Relaxed surfaces of PAlO4 (P21)

Miller indices refer to the conventional cell with roughly a = 5.0 Å, b = 4.9 Å, c = 7.0 Å, beta = 90.5°. A slab's termination, or an adsorbate's site, needn't be the most stable one. Unless it was free, the lattice is the bulk crystal's, which may come from another functional.

A (10-1) slab (6 Al, 24 O and 6 P atoms), relaxed in r2SCAN:
36
Lattice="4.7326 0 0 0 8.5583 0 0 0 26.2119" pbc="T T F"
O 3.397 5.48 7.071
O 3.511 3.17 8.239
P 3.228 4.654 8.245
O 1.719 4.724 8.862
O 3.233 0.343 8.969
Al 1.596 0.143 9.18
O 0.987 7.093 9.277
Al 3.9 1.872 9.372
O 4.09 5.209 9.53
O 0.834 1.575 9.564
P 0.837 5.666 9.739
O 3.366 2.576 10.978
O 1.167 5.445 11.174
P 3.195 2.005 12.344
O 3.439 0.544 12.448
O 1.714 2.321 12.823
Al 1.603 6.031 12.808
O 3.286 6.161 12.96
O 0.92 7.524 13.252
O 4.08 2.806 13.389
Al 3.969 7.654 13.404
O 1.073 4.583 13.764
P 0.829 3.122 13.868
O 3.534 8.24 15.038
O 1 2.551 15.234
P 3.203 8.019 16.473
O 3.2 3.552 16.648
O 1.724 8.476 16.682
Al 1.534 3.256 16.84
O 3.353 6.593 16.935
Al 3.963 4.984 17.032
O 0.867 4.784 17.243
O 4.085 0.404 17.35
P 0.862 0.473 17.967
O 1.145 1.957 17.973
O 1.031 8.206 19.141

A (101) slab (6 Al, 24 O and 6 P atoms), relaxed in r2SCAN:
36
Lattice="4.7326 0 0 0 8.5045 0 0 0 25.517" pbc="T T F"
O 0.957 1.225 6.879
O 3.465 6.722 7.963
P 0.809 1.007 8.302
O 0.987 4.897 8.263
Al 4.079 5.139 8.394
O 4.026 0.558 8.711
O 1.661 8.225 8.844
P 3.156 7.796 8.988
O 1.122 2.08 9.318
O 3.324 3.941 9.276
Al 1.637 3.767 9.38
O 3.398 7.275 10.374
O 1.146 4.193 11.07
O 3.362 0.979 12.042
Al 3.86 7.728 12.06
O 0.811 7.676 12.243
P 0.843 3.85 12.483
O 4.081 3.319 12.573
O 1.715 2.605 12.944
P 3.21 2.074 13.034
O 3.177 6.753 13.274
O 0.996 4.946 13.475
Al 1.494 6.702 13.457
O 3.513 1.731 14.447
O 1.032 7.154 15.143
Al 4.004 2.157 16.137
O 0.958 1.984 16.24
O 3.488 3.845 16.199
P 0.789 6.633 16.529
O 4.027 6.204 16.673
O 1.66 5.367 16.806
Al 1.712 0.786 17.123
P 3.176 4.918 17.215
O 3.353 1.027 17.254
O 1.099 7.707 17.553
O 3.324 4.7 18.638
